Relaxed structures from a DFT study of these cases:
- tetrakis(dimethylamido)hafnium adsorbed on 4H-SiC(0001), with one OH on each top Si atom
- the reaction O-H* + Hf(NMe2)4 → O-Hf(NMe2)3* + HNMe2 (with further changes of bonds; Hf(NMe2)4 = tetrakis(dimethylamido)hafnium) on 4H-SiC(0001), with one OH on each top Si atom

They can include metastable forms and reference structures, such as a clean host or a free molecule. Learned potentials proposed many of the starting structures, and made any amorphous part.

A slab (C56H48HfN4O12Si48), relaxed in r2SCAN+rVV10 with the first 36 atoms held:
169
Lattice="10.6518 0 0 -5.3259 9.2248 0 0 0 32.5" pbc="T T F"
H 0 0 6
H 5.326 0 6
H 2.663 1.538 6
H 7.989 1.538 6
H 0 3.075 6
H 5.326 3.075 6
H -2.663 4.613 6
H 2.663 4.613 6
H 0 6.15 6
H 5.326 6.15 6
H -2.663 7.688 6
H 2.663 7.688 6
C 0 0 7.098
C 5.326 0 7.098
C 2.663 1.537 7.098
C 7.989 1.537 7.098
C 0 3.075 7.098
C 5.326 3.075 7.098
C -2.663 4.612 7.098
C 2.663 4.612 7.098
C 0 6.15 7.098
C 5.326 6.15 7.098
C -2.663 7.687 7.098
C 2.663 7.687 7.098
Si 3.551 0 7.729
Si 8.876 0 7.729
Si 0.888 1.537 7.729
Si 6.214 1.537 7.729
Si -1.775 3.075 7.729
Si 3.551 3.075 7.729
Si 0.888 4.612 7.729
Si 6.214 4.612 7.729
Si -1.775 6.15 7.729
Si 3.551 6.15 7.729
Si -4.438 7.687 7.729
Si 0.888 7.687 7.729
C 8.876 0 9.618
C 0.886 1.54 9.617
C 6.215 1.538 9.617
C 3.552 3.074 9.615
C 8.876 3.075 9.618
C 0.887 4.612 9.616
C 6.216 4.614 9.619
C -1.776 6.148 9.619
C 3.553 6.151 9.614
C -4.438 7.69 9.617
C 0.887 7.684 9.618
C -1.774 9.222 9.614
Si -0.001 0.004 10.248
Si 5.328 0 10.241
Si 2.663 1.534 10.24
Si 5.328 3.076 10.245
Si 2.664 4.613 10.24
Si -0.002 6.145 10.25
Si 5.328 6.153 10.245
Si -2.664 7.685 10.247
Si 2.663 7.686 10.245
Si 7.99 1.537 10.25
Si -0.003 3.078 10.251
Si -2.661 4.611 10.252
C -0.002 0.007 12.132
C 5.33 0.002 12.121
C 2.663 1.53 12.116
C 7.992 1.536 12.137
C -0.004 3.082 12.135
C 5.329 3.079 12.131
C -2.66 4.608 12.142
C 2.664 4.613 12.115
C -0.004 6.144 12.136
C 5.329 6.156 12.128
C -2.664 7.682 12.132
C 2.663 7.683 12.128
Si 4.436 1.539 12.747
Si 1.778 3.071 12.747
Si -0.883 1.548 12.782
Si 7.106 3.072 12.772
Si -0.89 4.61 12.8
Si 4.435 4.622 12.753
Si 1.773 6.143 12.759
Si 7.102 6.141 12.771
Si -0.884 7.691 12.753
Si 4.438 7.694 12.762
Si -3.554 9.221 12.762
Si 1.778 9.22 12.761
C 4.443 1.544 14.635
C 1.794 3.064 14.605
C 4.441 4.634 14.642
C -0.878 7.703 14.634
C -0.878 1.557 14.675
C 7.109 3.064 14.673
C -0.89 4.616 14.722
C 1.775 6.135 14.65
C 7.105 6.135 14.673
C 4.44 7.701 14.651
C -3.55 9.216 14.658
C 1.783 9.211 14.657
Si 5.336 0.017 15.242
Si 2.671 1.54 15.241
Si 5.322 3.09 15.22
Si 2.667 4.588 15.244
Si -2.648 7.679 15.237
Si 0.005 0.016 15.275
Si 8.008 1.52 15.27
Si 7.988 4.599 15.318
Si 0.008 6.168 15.268
Si 5.329 6.171 15.267
Si 2.672 7.665 15.256
Si 0.055 3.078 15.354
O 0.04 0.033 16.927
O 5.405 0.103 16.902
O 8.058 1.43 16.931
O 2.78 1.524 16.894
O 0.305 3.085 16.928
O 5.39 3.187 16.871
O 2.675 4.5 16.897
O 5.371 6.237 16.923
O 0.053 6.312 16.928
O -2.442 7.622 16.867
O 2.747 7.582 16.914
O 7.835 4.521 17.017
H 4.593 3.599 17.245
H 1.847 4.017 17.153
H 6.969 4.067 17.181
H -0.688 6.884 17.202
H 4.592 0.479 17.277
H 9.924 0.505 17.284
H 7.272 0.977 17.277
H 1.904 1.69 17.287
H 4.604 6.722 17.27
H 1.972 7.128 17.281
H -3.129 7.251 17.443
H -0.502 3.59 18.138
H 5.849 1.843 18.829
H -2.042 8.757 19
H 9.371 1.705 19.197
H 4.187 3.469 19.233
N -0.739 3.735 19.177
H -0.782 7.547 19.222
H 4.664 5.157 19.317
H 0.276 5.589 19.307
H 1.322 4.177 19.375
H -4.478 8.063 19.389
Hf -2.671 4.811 19.544
N -2.747 6.842 19.541
H 0.407 2.01 19.602
H 7.426 2.029 19.598
N 6.243 3.779 19.566
C -1.746 7.889 19.602
C 6.377 2.336 19.654
C -0.616 2.377 19.737
C 4.859 4.173 19.743
C 0.356 4.576 19.703
C -4.02 7.322 20.06
H 5.916 6.501 20.168
H 5.973 1.945 20.6
H -1.6 8.236 20.637
H -0.864 2.379 20.8
H 4.568 4.178 20.805
H 0.325 4.594 20.793
H -3.899 7.775 21.055
N -2.344 4.691 21.567
H -1.126 6.411 21.665
H 7.196 2.944 21.954
C -1.576 5.664 22.317
C 7.792 3.689 22.475
H -0.763 5.187 22.889
H 8.603 3.162 23.004
H -2.206 6.193 23.05
H 7.157 4.143 23.252

A slab (C48H24O12Si48), relaxed in r2SCAN+rVV10 with the first 36 atoms held:
132
Lattice="10.6518 0 0 -5.3259 9.2248 0 0 0 32.5" pbc="T T F"
H 0 0 6
H 5.326 0 6
H 2.663 1.538 6
H 7.989 1.538 6
H 0 3.075 6
H 5.326 3.075 6
H -2.663 4.613 6
H 2.663 4.613 6
H 0 6.15 6
H 5.326 6.15 6
H -2.663 7.688 6
H 2.663 7.688 6
C 0 0 7.098
C 5.326 0 7.098
C 2.663 1.537 7.098
C 7.989 1.537 7.098
C 0 3.075 7.098
C 5.326 3.075 7.098
C -2.663 4.612 7.098
C 2.663 4.612 7.098
C 0 6.15 7.098
C 5.326 6.15 7.098
C -2.663 7.687 7.098
C 2.663 7.687 7.098
Si 3.551 0 7.729
Si 8.876 0 7.729
Si 0.888 1.537 7.729
Si 6.214 1.537 7.729
Si -1.775 3.075 7.729
Si 3.551 3.075 7.729
Si 0.888 4.612 7.729
Si 6.214 4.612 7.729
Si -1.775 6.15 7.729
Si 3.551 6.15 7.729
Si -4.438 7.687 7.729
Si 0.888 7.687 7.729
C 3.55 0 9.616
C 8.877 0 9.617
C 0.887 1.536 9.617
C 6.213 1.538 9.616
C -1.775 3.076 9.616
C 3.551 3.076 9.617
C 0.889 4.612 9.616
C 6.213 4.613 9.618
C -1.774 6.15 9.616
C 3.551 6.15 9.618
C 0.89 7.687 9.617
C 6.213 7.685 9.618
Si 5.326 -0.001 10.244
Si 2.663 1.538 10.245
Si 7.989 1.538 10.244
Si 0 3.074 10.244
Si 5.327 3.076 10.248
Si -2.663 4.613 10.245
Si 2.664 4.613 10.248
Si 0.002 6.149 10.244
Si -2.663 7.687 10.244
Si 2.665 7.688 10.248
Si 5.326 9.222 10.247
Si 5.324 6.15 10.251
C 2.663 1.541 12.126
C 7.989 1.538 12.125
C 0 3.073 12.125
C 5.328 3.075 12.132
C -2.664 4.615 12.128
C 2.665 4.613 12.133
C 0.002 6.148 12.126
C 5.323 6.149 12.14
C -2.663 7.687 12.126
C 2.666 7.689 12.134
C -0.001 9.223 12.125
C 5.327 9.22 12.131
Si 1.779 0.003 12.76
Si 7.099 0.002 12.76
Si -0.887 1.534 12.759
Si 4.439 1.537 12.762
Si 1.773 3.077 12.763
Si 7.105 3.075 12.765
Si -0.888 4.61 12.757
Si 4.438 4.608 12.775
Si -3.552 6.152 12.765
Si 1.777 6.152 12.764
Si -0.888 7.684 12.759
Si 4.439 7.688 12.781
C 1.784 0.005 14.647
C 7.098 0.004 14.646
C 4.441 1.535 14.647
C 9.766 1.531 14.642
C -0.885 4.609 14.645
C 1.773 3.08 14.656
C 7.111 3.079 14.659
C 4.44 4.603 14.675
C -3.549 6.157 14.656
C 1.781 6.156 14.656
C -0.885 7.678 14.65
C 4.442 7.686 14.693
Si 0.013 0.005 15.274
Si 2.666 1.541 15.262
Si 7.992 1.538 15.256
Si -0.001 3.068 15.26
Si 5.335 3.065 15.277
Si -2.65 4.622 15.257
Si 2.665 4.616 15.268
Si 0.01 6.141 15.252
Si 5.34 6.139 15.283
Si -2.652 7.696 15.257
Si 2.661 7.698 15.275
Si 0.002 9.22 15.257
O 2.613 1.501 16.911
O 7.96 1.584 16.91
O 0.036 3.041 16.911
O 5.33 3.086 16.923
O 2.726 4.619 16.923
O -2.512 4.661 16.907
O 0.129 6.106 16.906
O 5.492 6.085 16.926
O -2.531 7.734 16.907
O 2.684 7.753 16.926
O -5.276 9.212 16.924
O 0.064 9.193 16.909
H 8.203 0.738 17.316
H 0.498 0.766 17.291
H 2.853 2.341 17.328
H 5.844 2.367 17.319
H -0.841 3.109 17.315
H 1.888 4.896 17.325
H -0.711 5.906 17.344
H 1.798 7.725 17.317
H -0.784 8.944 17.309
H 7.306 4.873 17.353
H 4.682 5.85 17.398
H -3.371 7.901 17.358

A slab (C54H41HfN3O12Si48), relaxed in r2SCAN+rVV10 with the first 36 atoms held:
159
Lattice="10.6518 0 0 -5.3259 9.2248 0 0 0 32.5" pbc="T T F"
H 0 0 6
H 5.326 0 6
H 2.663 1.538 6
H 7.989 1.538 6
H 0 3.075 6
H 5.326 3.075 6
H -2.663 4.613 6
H 2.663 4.613 6
H 0 6.15 6
H 5.326 6.15 6
H -2.663 7.688 6
H 2.663 7.688 6
C 0 0 7.098
C 5.326 0 7.098
C 2.663 1.537 7.098
C 7.989 1.537 7.098
C 0 3.075 7.098
C 5.326 3.075 7.098
C -2.663 4.612 7.098
C 2.663 4.612 7.098
C 0 6.15 7.098
C 5.326 6.15 7.098
C -2.663 7.687 7.098
C 2.663 7.687 7.098
Si 3.551 0 7.729
Si 8.876 0 7.729
Si 0.888 1.537 7.729
Si 6.214 1.537 7.729
Si -1.775 3.075 7.729
Si 3.551 3.075 7.729
Si 0.888 4.612 7.729
Si 6.214 4.612 7.729
Si -1.775 6.15 7.729
Si 3.551 6.15 7.729
Si -4.438 7.687 7.729
Si 0.888 7.687 7.729
C 3.552 0 9.618
C 8.878 0 9.617
C 0.888 1.535 9.618
C 6.213 1.538 9.615
C -1.776 3.076 9.615
C 3.548 3.076 9.617
C 0.889 4.611 9.615
C 6.212 4.612 9.618
C -1.773 6.151 9.614
C 3.551 6.152 9.621
C 0.889 7.689 9.618
C 6.214 7.685 9.617
Si 5.328 0.003 10.248
Si 2.664 1.536 10.247
Si 7.989 1.538 10.243
Si -0.001 3.073 10.243
Si 5.322 3.073 10.245
Si -2.663 4.616 10.244
Si 2.662 4.613 10.247
Si 0.003 6.149 10.244
Si -2.662 7.686 10.246
Si 2.663 7.69 10.249
Si -5.324 9.222 10.246
Si 5.327 6.149 10.25
C 5.329 0.004 12.131
C 2.663 1.537 12.132
C 7.989 1.539 12.12
C -0.003 3.071 12.123
C 5.32 3.072 12.126
C -2.664 4.619 12.122
C 2.66 4.615 12.134
C 0.005 6.147 12.123
C 5.327 6.147 12.143
C -2.66 7.686 12.126
C 2.663 7.694 12.141
C -5.322 9.219 12.131
Si 7.102 0.017 12.777
Si 4.436 1.534 12.774
Si 9.759 1.533 12.759
Si 1.768 3.073 12.758
Si 7.101 3.078 12.751
Si -0.89 4.611 12.757
Si 4.434 4.604 12.764
Si -3.541 6.154 12.779
Si 1.774 6.155 12.766
Si -0.884 7.685 12.757
Si 4.439 7.686 12.759
Si -3.541 9.219 12.768
C 9.763 1.522 14.64
C 1.768 3.079 14.644
C 7.094 3.085 14.609
C -0.89 4.609 14.64
C -0.872 7.68 14.62
C 7.109 0.027 14.68
C 4.433 1.53 14.682
C 4.427 4.603 14.67
C -3.545 6.161 14.683
C 1.783 6.165 14.675
C 4.44 7.683 14.678
C -3.538 9.214 14.658
Si 0.016 0.003 15.209
Si 5.334 6.136 15.227
Si 2.661 7.719 15.237
Si 2.645 1.534 15.265
Si 7.992 1.592 15.348
Si -0.01 3.062 15.254
Si 5.342 3.071 15.254
Si 2.647 4.608 15.259
Si 7.98 4.606 15.266
Si -0.007 6.149 15.25
Si 0.005 9.203 15.269
Si -2.614 7.688 15.356
O 2.48 1.494 16.921
O 8.023 1.816 16.927
O -0.035 2.968 16.899
O 5.345 3.184 16.91
O 7.949 4.544 16.911
O 2.603 4.567 16.915
O 0.103 6.114 16.902
O 5.211 6.133 16.925
O -2.414 7.713 16.934
O -5.244 9.108 16.922
O 0.078 9.094 16.921
O 2.748 7.862 16.959
H 0.864 0.405 17.216
H -0.91 2.598 17.159
H 7.967 3.586 17.165
H 5.217 5.207 17.248
H -0.758 8.68 17.239
H 2.466 2.384 17.307
H 6.035 2.611 17.295
H 1.763 4.918 17.256
H -0.768 6.232 17.319
H 1.939 8.328 17.272
H -3.465 7.672 18.081
Hf 4.425 7.686 18.427
H -0.843 1.473 18.658
H 7.034 5.568 18.939
N -4.021 7.63 19.001
H 3.541 4.005 19.166
H 1.436 0.502 19.296
H 1.692 5.502 19.259
H 5.194 4.576 19.364
N 3.722 6.085 19.435
C -3.522 6.397 19.638
H 1.934 7.222 19.587
C 9.439 1.259 19.655
C 4.168 4.732 19.694
H 8.482 1.786 19.761
C 2.317 6.22 19.805
C -3.573 8.802 19.777
H -2.48 8.811 19.838
H -2.457 6.507 19.868
N 3.952 9.051 19.852
H -0.509 1.676 20.391
H 6.587 6.19 20.562
H 4.125 4.505 20.769
H -3.996 8.772 20.782
H 2.167 6.041 20.879
C 3.562 8.801 21.228
H 7.897 -0.001 21.447
H 3.545 7.736 21.446
H 9.597 0.053 21.92

A slab (C54H41HfN3O12Si48), relaxed in r2SCAN+rVV10 with the first 36 atoms held:
159
Lattice="10.6518 0 0 -5.3259 9.2248 0 0 0 32.5" pbc="T T F"
H 0 0 6
H 5.326 0 6
H 2.663 1.538 6
H 7.989 1.538 6
H 0 3.075 6
H 5.326 3.075 6
H -2.663 4.613 6
H 2.663 4.613 6
H 0 6.15 6
H 5.326 6.15 6
H -2.663 7.688 6
H 2.663 7.688 6
C 0 0 7.098
C 5.326 0 7.098
C 2.663 1.537 7.098
C 7.989 1.537 7.098
C 0 3.075 7.098
C 5.326 3.075 7.098
C -2.663 4.612 7.098
C 2.663 4.612 7.098
C 0 6.15 7.098
C 5.326 6.15 7.098
C -2.663 7.687 7.098
C 2.663 7.687 7.098
Si 3.551 0 7.729
Si 8.876 0 7.729
Si 0.888 1.537 7.729
Si 6.214 1.537 7.729
Si -1.775 3.075 7.729
Si 3.551 3.075 7.729
Si 0.888 4.612 7.729
Si 6.214 4.612 7.729
Si -1.775 6.15 7.729
Si 3.551 6.15 7.729
Si -4.438 7.687 7.729
Si 0.888 7.687 7.729
C 3.55 0 9.617
C 8.877 0 9.617
C 0.888 1.537 9.618
C 6.216 1.538 9.616
C -1.774 3.076 9.618
C 3.55 3.074 9.618
C 0.887 4.61 9.617
C 6.214 4.612 9.615
C 3.552 6.148 9.617
C -1.776 6.152 9.617
C 0.888 7.687 9.613
C 6.212 7.688 9.618
Si 5.327 0.001 10.24
Si 7.993 1.539 10.247
Si 5.326 3.074 10.244
Si -2.663 4.615 10.244
Si 2.661 4.612 10.247
Si 0.002 6.149 10.243
Si 5.328 6.148 10.246
Si -2.666 7.689 10.247
Si 2.663 7.686 10.243
Si -0.001 0.002 10.251
Si 2.663 1.536 10.25
Si 0 3.071 10.251
C 5.327 0.002 12.118
C 10.65 0.001 12.137
C 2.663 1.536 12.136
C 7.995 1.54 12.131
C 0 3.068 12.138
C 5.327 3.074 12.126
C -2.662 4.617 12.127
C 2.659 4.613 12.131
C 0.002 6.149 12.121
C 5.329 6.146 12.13
C -2.668 7.691 12.133
C 2.663 7.686 12.122
Si -0.886 7.689 12.746
Si 1.768 0.004 12.781
Si 7.103 0 12.752
Si 4.442 1.536 12.763
Si 9.765 1.532 12.792
Si 1.776 3.074 12.771
Si 7.105 3.078 12.756
Si -0.884 4.612 12.758
Si 4.433 4.609 12.756
Si -3.547 6.151 12.768
Si 1.775 6.154 12.769
Si 4.436 7.686 12.758
C 7.101 0.003 14.629
C 7.105 3.088 14.641
C -0.881 4.613 14.638
C 4.427 4.608 14.649
C -0.887 7.692 14.618
C 4.434 7.675 14.633
C 1.765 0.006 14.681
C 4.446 1.539 14.66
C 9.761 1.526 14.709
C 1.778 3.072 14.664
C -3.547 6.154 14.685
C 1.773 6.158 14.668
Si 5.332 3.085 15.243
Si 5.311 6.149 15.217
Si 0.008 9.221 15.248
Si 2.667 1.533 15.274
Si 7.965 1.542 15.257
Si 0.002 3.076 15.278
Si -2.644 4.615 15.267
Si 2.646 4.615 15.278
Si -0.004 6.16 15.254
Si -2.648 7.701 15.254
Si 2.661 7.705 15.277
Si 5.314 9.188 15.346
O 5.322 0.006 16.903
O 2.7 1.425 16.925
O 7.785 1.676 16.9
O -0.027 3.118 16.928
O 5.33 3.198 16.908
O 2.56 4.488 16.914
O -2.622 4.668 16.92
O 5.221 6.109 16.907
O 0.004 6.221 16.904
O -2.548 7.707 16.915
O 2.68 7.809 16.897
O 5.239 8.976 16.948
H 5.3 5.19 17.232
H -2.276 8.589 17.227
H 3.314 2.048 17.34
H 6.072 2.689 17.281
H 0.718 3.621 17.294
H -1.988 4.042 17.303
H -0.877 6.409 17.262
H 0.555 8.526 17.268
H 7.894 0.859 17.406
H 2.873 5.206 17.523
Hf 4.206 7.765 18.248
H -3.744 7.353 18.29
H -0.778 1.612 18.54
H 1.354 0.377 18.938
H 1.346 5.428 19.138
H 4.829 4.475 19.213
N 3.387 6.018 19.151
H 1.606 7.164 19.246
N -4.271 7.529 19.151
H 3.171 3.932 19.423
C 9.399 1.398 19.494
H 8.512 2.043 19.586
H 6.593 5.484 19.589
C 2 6.197 19.573
N 3.715 9.216 19.611
C 3.871 4.748 19.657
C -3.777 8.819 19.669
H -2.698 8.767 19.862
C 6.693 6.444 20.09
H -0.561 1.693 20.3
H -2.931 6.533 20.459
H -4.29 9.056 20.601
H 1.894 6.143 20.667
H 3.998 4.76 20.751
H 6.011 6.475 20.941
C 3.158 8.972 20.929
H 7.522 0.265 21.068
H 3 7.91 21.107
H 9.161 0.121 21.712

A slab (C56H48HfN4O12Si48), relaxed in r2SCAN+rVV10 with the first 36 atoms held:
169
Lattice="10.6518 0 0 -5.3259 9.2248 0 0 0 32.5" pbc="T T F"
H 0 0 6
H 5.326 0 6
H 2.663 1.538 6
H 7.989 1.538 6
H 0 3.075 6
H 5.326 3.075 6
H -2.663 4.613 6
H 2.663 4.613 6
H 0 6.15 6
H 5.326 6.15 6
H -2.663 7.688 6
H 2.663 7.688 6
C 0 0 7.098
C 5.326 0 7.098
C 2.663 1.537 7.098
C 7.989 1.537 7.098
C 0 3.075 7.098
C 5.326 3.075 7.098
C -2.663 4.612 7.098
C 2.663 4.612 7.098
C 0 6.15 7.098
C 5.326 6.15 7.098
C -2.663 7.687 7.098
C 2.663 7.687 7.098
Si 3.551 0 7.729
Si 8.877 0 7.729
Si 0.888 1.537 7.729
Si 6.214 1.537 7.729
Si -1.775 3.075 7.729
Si 3.551 3.075 7.729
Si 0.888 4.612 7.729
Si 6.213 4.612 7.729
Si -1.775 6.15 7.729
Si 3.551 6.15 7.729
Si -4.438 7.687 7.729
Si 0.888 7.687 7.729
C 3.552 0 9.615
C 8.876 -0.001 9.617
C 0.887 1.538 9.615
C 6.214 1.536 9.617
C 3.549 3.077 9.615
C 8.875 3.075 9.617
C 0.885 4.613 9.618
C 6.215 4.611 9.616
C -1.775 6.15 9.619
C 3.552 6.152 9.614
C -4.436 7.689 9.617
C 0.887 7.685 9.618
Si 0 0.002 10.246
Si 2.664 1.537 10.242
Si 7.99 1.536 10.248
Si -0.003 3.074 10.246
Si 5.324 3.073 10.243
Si -2.662 4.613 10.249
Si 2.662 4.617 10.242
Si 5.329 6.149 10.242
Si -2.661 7.689 10.247
Si 2.662 7.686 10.247
Si 0 9.223 10.247
Si -0.001 6.149 10.251
C 0 0.001 12.127
C 2.664 1.537 12.119
C 7.99 1.537 12.133
C -0.002 3.073 12.129
C 5.321 3.07 12.123
C -2.66 4.613 12.137
C 2.661 4.622 12.121
C -0.004 6.148 12.141
C 5.332 6.148 12.121
C -2.66 7.691 12.133
C 2.661 7.686 12.131
C 0.002 9.221 12.132
Si 1.78 3.077 12.748
Si 4.436 4.612 12.749
Si 1.775 0.007 12.766
Si -0.885 1.535 12.773
Si 4.432 1.531 12.767
Si 7.094 3.074 12.755
Si -0.882 4.606 12.775
Si -3.548 6.156 12.764
Si 1.77 6.154 12.775
Si -0.887 7.689 12.77
Si 4.441 7.683 12.753
Si 1.777 9.223 12.768
C 1.778 0.008 14.65
C 1.785 3.085 14.607
C 7.092 3.076 14.641
C 4.439 4.609 14.631
C 4.448 7.672 14.627
C -0.882 1.531 14.68
C 4.435 1.522 14.655
C -0.881 4.601 14.688
C -3.538 6.161 14.667
C 1.764 6.158 14.683
C -0.884 7.688 14.679
C 1.78 9.221 14.663
Si 2.67 4.605 15.241
Si 7.986 4.603 15.236
Si 5.331 6.136 15.245
Si 5.329 -0.001 15.264
Si 7.982 1.539 15.256
Si 2.652 1.56 15.321
Si 0.041 3.065 15.274
Si 5.316 3.062 15.251
Si -0.006 6.151 15.29
Si -2.655 7.715 15.265
Si 2.691 7.686 15.284
Si 5.34 9.199 15.259
O 7.848 1.517 16.91
O 2.567 1.684 16.903
O 5.318 3.026 16.903
O 0.195 3.085 16.922
O -2.618 4.554 16.892
O 2.79 4.617 16.894
O 5.43 6.047 16.898
O 2.9 7.714 16.888
O -2.599 7.807 16.944
O 5.415 9.06 16.912
O -0.106 6.185 16.976
O 0.072 9.163 16.963
H 6.148 0.507 17.234
H 0.927 2.456 17.159
H 4.409 2.874 17.217
H -3.436 8.221 17.236
H 4.612 8.606 17.234
H 7.926 2.401 17.3
H 1.99 4.279 17.318
H 7.228 4.924 17.287
H -0.819 5.596 17.3
H 4.603 5.747 17.304
H 2.153 7.709 17.643
H 3.142 0.747 18.028
H -3.661 6.584 18.774
Hf -0.659 7.78 18.944
N 3.419 0.449 19.012
N 1.498 7.78 18.989
H 3.216 9.012 18.967
H 5.059 1.792 19.119
H -1.3 3.972 19.084
H 1.752 5.694 19.077
H 7.047 0.66 19.225
H 3.463 2.54 19.242
H 7.199 4.903 19.245
N -1.681 6.041 19.285
H -3.731 8.634 19.313
H 3.196 6.617 19.446
C 4.059 1.67 19.538
C -3.118 5.928 19.454
C 2.24 8.952 19.462
H 1.512 1.144 19.608
C 2.106 6.592 19.583
C 2.142 0.256 19.725
C -1.023 4.821 19.724
H 0.062 4.918 19.685
H -3.447 6.15 20.481
H 2.41 8.92 20.542
H 4.118 1.633 20.622
H 1.895 6.511 20.659
H 2.335 0.069 20.782
H -1.284 4.562 20.761
N -0.61 7.999 21.015
H 5.912 0.53 21.101
H -1.84 6.379 21.582
C 0.109 9.027 21.748
C -1.275 7.191 22.02
H 4.756 0.354 22.42
H 0.889 8.59 22.393
H -1.966 7.799 22.628
H -0.547 6.758 22.725
